Relaxed structures: Fm-3m Al(110) on Pbcn CaB2O4(001)

9 cells of Al(110) on 2 of CaB2O4(001), with [1-1-4] along [010]; the film is strained by +1.4% and −2.6% in the plane and +0.7% along its normal. The learned potential PET-MAD placed the film on the substrate, for up to three pairs of terminations. DFT then relaxed up to 6 Å on each side of the interface, with the rest of the substrate held and the rest of the film rigid, and the same atoms of each slab alone.

The interface (Al81B48Ca24O96), relaxed in r2SCAN+rVV10:
249
Lattice="8.5528 0 0 0 11.6217 0 0 0 44.8" pbc="T T F"
O 1.143 0.951 7.282
O 5.42 0.951 7.282
B 1.548 2.208 7.256
B 5.825 2.208 7.256
O 2.939 2.421 7.282
O 7.215 2.421 7.282
O 0.8 3.383 7.284
O 5.076 3.383 7.284
B 3.686 3.597 7.255
B 7.962 3.597 7.255
O 3.28 4.854 7.276
O 7.556 4.854 7.276
Ca 3.379 0.091 8.021
Ca 7.655 0.091 8.021
Ca 1.238 5.715 8.018
Ca 5.515 5.715 8.018
O 0.584 8.207 8.215
O 4.861 8.207 8.215
O 2.722 9.221 8.219
O 6.998 9.221 8.219
B 3.49 8.093 8.522
B 7.766 8.093 8.522
B 1.351 9.335 8.525
B 5.628 9.335 8.525
O 3.035 6.958 9.021
O 7.312 6.958 9.021
O 0.894 10.467 9.027
O 5.17 10.467 9.027
O 3.296 1.006 10.093
O 7.572 1.006 10.093
O 1.158 4.804 10.092
O 5.434 4.804 10.092
B 2.864 2.239 10.315
B 7.141 2.239 10.315
B 0.726 3.57 10.313
B 5.003 3.57 10.313
O 1.483 2.417 10.455
O 5.76 2.417 10.455
O 3.622 3.392 10.455
O 7.898 3.392 10.455
Ca 3.125 5.844 11.044
Ca 7.401 5.844 11.044
Ca 0.986 11.585 11.047
Ca 5.262 11.585 11.047
O 3.606 8.224 11.741
O 7.882 8.224 11.741
O 1.468 9.208 11.746
O 5.744 9.208 11.746
B 0.714 8.051 11.846
B 4.99 8.051 11.846
B 2.852 9.381 11.846
B 7.128 9.381 11.846
O 1.151 6.813 12.005
O 5.427 6.813 12.005
O 3.289 10.62 12.005
O 7.565 10.62 12.005
O 0.988 1.002 13.144
O 5.264 1.002 13.144
O 3.126 4.809 13.144
O 7.402 4.809 13.144
B 1.423 2.235 13.345
B 5.699 2.235 13.345
B 3.561 3.575 13.345
B 7.838 3.575 13.345
O 2.809 2.413 13.477
O 7.086 2.413 13.477
O 0.671 3.398 13.477
O 4.948 3.398 13.477
Ca 3.301 0 14.101
Ca 7.577 0 14.101
Ca 1.163 5.811 14.101
Ca 5.439 5.811 14.101
O 0.671 8.224 14.724
O 4.948 8.224 14.724
O 2.809 9.209 14.724
O 7.086 9.209 14.724
B 3.561 8.046 14.855
B 7.838 8.046 14.855
B 1.423 9.386 14.855
B 5.699 9.386 14.855
O 3.126 6.813 15.057
O 7.402 6.813 15.057
O 0.988 10.62 15.057
O 5.264 10.62 15.057
O 3.289 1.002 16.196
O 7.565 1.002 16.196
O 1.151 4.809 16.196
O 5.427 4.809 16.196
B 2.853 2.235 16.398
B 7.13 2.235 16.398
B 0.715 3.575 16.398
B 4.992 3.575 16.398
O 1.467 2.413 16.529
O 5.743 2.413 16.529
O 3.605 3.398 16.529
O 7.882 3.398 16.529
Ca 0.975 0 17.152
Ca 5.252 0 17.152
Ca 3.114 5.811 17.152
Ca 7.39 5.811 17.152
O 3.605 8.224 17.776
O 7.882 8.224 17.776
O 1.467 9.209 17.776
O 5.743 9.209 17.776
B 0.715 8.046 17.907
B 4.992 8.046 17.907
B 2.853 9.386 17.907
B 7.13 9.386 17.907
O 1.151 6.813 18.109
O 5.427 6.813 18.109
O 3.289 10.62 18.109
O 7.565 10.62 18.109
O 0.959 1.029 19.229
O 3.103 4.795 19.243
O 5.258 1.002 19.262
O 7.395 4.818 19.264
B 1.403 2.247 19.474
B 5.687 2.239 19.462
B 3.543 3.568 19.467
B 7.825 3.584 19.475
O 2.79 2.41 19.625
O 7.071 2.424 19.591
O 0.656 3.41 19.635
O 4.93 3.396 19.594
Ca 7.57 0.003 20.183
Ca 1.162 5.817 20.207
Ca 5.438 5.816 20.204
Ca 3.302 11.614 20.22
O 2.778 9.18 20.728
O 0.631 8.235 20.787
O 4.919 8.221 20.762
O 7.047 9.216 20.794
B 3.536 8.029 20.913
B 1.399 9.389 20.902
B 7.804 8.066 20.976
B 5.665 9.38 20.963
O 3.11 6.79 21.139
O 0.989 10.64 21.081
O 7.371 6.83 21.214
O 5.213 10.603 21.219
O 7.588 1.013 22.291
O 5.437 4.811 22.336
O 3.279 0.963 22.405
O 1.154 4.859 22.411
B 2.868 2.222 22.544
B 7.151 2.25 22.498
B 0.735 3.598 22.545
B 5.011 3.563 22.528
O 1.481 2.43 22.603
O 5.766 2.404 22.614
O 3.624 3.385 22.616
O 7.897 3.419 22.608
Ca 0.976 0.051 23.181
Ca 7.444 5.781 23.242
Ca 3.203 5.763 23.252
Ca 5.373 11.591 23.309
O 3.826 8.21 23.411
O 1.693 9.274 23.381
O 8.126 8.275 23.673
O 5.941 9.182 23.695
B 3.044 9.297 23.723
B 5.163 8.081 23.833
B 0.921 8.202 23.822
O 5.524 6.837 24.248
B 7.266 9.289 24.346
O 3.487 10.399 24.344
O 7.706 10.667 24.297
O 1.539 7.123 24.361
Al 5.737 6.247 26.069
Al 7.854 11.229 26.059
Al 0.234 2.196 26.187
Al 4.988 3.649 26.197
Al 2.013 7.361 26.179
Al 3.203 10.165 26.194
Al 4.101 1.126 26.335
Al 1.139 4.73 26.307
Al 6.909 8.67 26.483
Al 1.685 0.326 27.546
Al 7.307 4.23 27.545
Al 3.511 5.532 27.544
Al 6.476 1.63 27.567
Al 8.294 6.737 27.62
Al 4.433 8.124 27.55
Al 0.789 9.378 27.553
Al 5.501 10.704 27.611
Al 2.611 2.925 27.66
Al 0.236 2.263 29.018
Al 5 3.595 29.031
Al 5.912 6.162 29.031
Al 7.884 11.308 29.039
Al 4.063 1 29.069
Al 1.185 4.85 29.071
Al 2.127 7.441 29.056
Al 6.908 8.737 29.114
Al 3.104 10.042 29.058
Al 6.44 1.639 30.445
Al 7.364 4.215 30.443
Al 1.671 0.355 30.453
Al 2.624 2.927 30.465
Al 3.585 5.51 30.453
Al 8.33 6.805 30.478
Al 4.53 8.1 30.469
Al 0.721 9.38 30.468
Al 5.483 10.678 30.472
Al 4.055 0.995 31.896
Al 0.254 2.287 31.896
Al 5.005 3.578 31.896
Al 1.204 4.869 31.896
Al 5.956 6.161 31.896
Al 2.154 7.452 31.896
Al 6.906 8.743 31.896
Al 3.105 10.034 31.896
Al 7.856 11.326 31.896
Al 1.679 0.348 33.344
Al 6.43 1.639 33.344
Al 2.629 2.931 33.344
Al 7.38 4.222 33.344
Al 3.579 5.513 33.344
Al 8.331 6.805 33.344
Al 4.53 8.096 33.344
Al 0.728 9.387 33.344
Al 5.48 10.679 33.344
Al 4.055 0.992 34.719
Al 0.254 2.284 34.719
Al 5.006 3.575 34.719
Al 1.204 4.866 34.719
Al 5.956 6.157 34.719
Al 2.155 7.449 34.719
Al 6.906 8.74 34.719
Al 3.105 10.031 34.719
Al 7.856 11.323 34.719
Al 1.676 0.339 36.198
Al 6.428 1.63 36.198
Al 2.627 2.921 36.198
Al 7.378 4.213 36.198
Al 3.577 5.504 36.198
Al 8.329 6.795 36.198
Al 4.527 8.086 36.198
Al 0.726 9.378 36.198
Al 5.478 10.669 36.198
Al 4.051 0.982 37.527
Al 0.25 2.274 37.527
Al 5.001 3.565 37.527
Al 1.2 4.856 37.527
Al 5.952 6.147 37.527
Al 2.15 7.439 37.527
Al 6.902 8.73 37.527
Al 3.101 10.021 37.527
Al 7.852 11.313 37.527

The strained slab of Fm-3m Al(110) alone (Al81), relaxed in r2SCAN+rVV10:
81
Lattice="8.5528 0 0 0 11.6217 0 0 0 25.6" pbc="T T F"
Al 4.101 0.997 7.16
Al 0.3 2.288 7.16
Al 5.052 3.58 7.16
Al 1.251 4.872 7.16
Al 6.002 6.163 7.16
Al 2.201 7.454 7.16
Al 6.952 8.746 7.161
Al 3.151 10.037 7.161
Al 7.903 11.328 7.161
Al 1.726 0.353 8.516
Al 6.478 1.644 8.516
Al 2.676 2.935 8.516
Al 7.428 4.227 8.515
Al 3.627 5.518 8.515
Al 8.378 6.809 8.515
Al 4.577 8.101 8.515
Al 0.776 9.392 8.516
Al 5.527 10.683 8.515
Al 4.102 1 9.956
Al 0.301 2.291 9.956
Al 5.053 3.582 9.956
Al 1.252 4.874 9.956
Al 6.003 6.165 9.956
Al 2.202 7.456 9.956
Al 6.953 8.748 9.956
Al 3.152 10.039 9.956
Al 7.904 11.33 9.956
Al 1.728 0.357 11.356
Al 6.479 1.648 11.356
Al 2.678 2.939 11.356
Al 7.429 4.23 11.356
Al 3.628 5.522 11.356
Al 8.38 6.813 11.356
Al 4.579 8.104 11.356
Al 0.777 9.396 11.356
Al 5.529 10.687 11.356
Al 4.105 1.006 12.791
Al 0.304 2.297 12.791
Al 5.055 3.588 12.791
Al 1.254 4.879 12.791
Al 6.006 6.171 12.791
Al 2.204 7.462 12.791
Al 6.956 8.753 12.791
Al 3.155 10.045 12.791
Al 7.906 11.336 12.791
Al 1.729 0.358 14.238
Al 6.48 1.65 14.238
Al 2.679 2.941 14.238
Al 7.431 4.232 14.238
Al 3.629 5.523 14.238
Al 8.381 6.815 14.238
Al 4.58 8.106 14.238
Al 0.778 9.397 14.238
Al 5.53 10.689 14.238
Al 4.105 1.002 15.614
Al 0.304 2.294 15.614
Al 5.056 3.585 15.614
Al 1.254 4.876 15.614
Al 6.006 6.168 15.614
Al 2.205 7.459 15.614
Al 6.956 8.75 15.614
Al 3.155 10.041 15.614
Al 7.907 11.333 15.614
Al 1.727 0.349 17.093
Al 6.478 1.64 17.093
Al 2.677 2.931 17.093
Al 7.428 4.223 17.093
Al 3.627 5.514 17.093
Al 8.379 6.805 17.093
Al 4.578 8.097 17.093
Al 0.776 9.388 17.093
Al 5.528 10.679 17.093
Al 4.101 0.992 18.421
Al 0.3 2.284 18.421
Al 5.051 3.575 18.421
Al 1.25 4.866 18.421
Al 6.002 6.158 18.421
Al 2.2 7.449 18.421
Al 6.952 8.74 18.421
Al 3.151 10.031 18.421
Al 7.902 11.323 18.421
